Relaxed crystal structures

Fe10GaAl5 (I422), relaxed in r2SCAN:
{"group": "I422", "cell": {"a": 9.306, "c": 4.665}, "sites": [["Fe", "4c", 0, 0.5, 0], ["Fe", "16k", 0.0706, 0.236, 0.2481], ["Ga", "2a", 0, 0, 0], ["Al", "2b", 0, 0, 0.5], ["Al", "8j", 0.1722, 0.6722, 0.25]]}

Fe3GaAl2 (Pmmm), relaxed in r2SCAN:
{"group": "Pmmm", "cell": {"a": 2.735, "b": 3.383, "c": 8.187}, "sites": [["Fe", "1a", 0, 0, 0], ["Fe", "2q", 0, 0, 0.3342], ["Ga", "1h", 0.5, 0.5, 0.5], ["Al", "2t", 0.5, 0.5, 0.1663]]}

Ti16Fe31Ga16 (I-43m), no spin, relaxed in r2SCAN:
{"group": "I-43m", "cell": {"a": 11.534}, "sites": [["Fe", "12e", 0.2536, 0, 0], ["Fe", "6b", 0, 0.5, 0.5], ["Fe", "24g", 0.2481, 0.2481, 0.0001], ["Fe", "12d", 0.25, 0.5, 0], ["Fe", "8c", 0.2485, 0.2485, 0.2485], ["Ti", "8c", 0.1225, 0.1225, 0.1225], ["Ti", "24g", 0.3743, 0.3743, 0.1246], ["Ga", "8c", 0.3752, 0.3752, 0.3752], ["Ga", "24g", 0.1258, 0.1258, 0.3758]]}

V3Fe4Ga (R-3m), relaxed in r2SCAN:
{"group": "R-3m", "cell": {"a": 4.126, "c": 20.44}, "sites": [["V", "3a", 0, 0, 0], ["V", "6c", 0, 0, 0.2457], ["Fe", "6c", 0, 0, 0.12], ["Fe", "6c", 0, 0, 0.3728], ["Ga", "3b", 0, 0, 0.5]]}
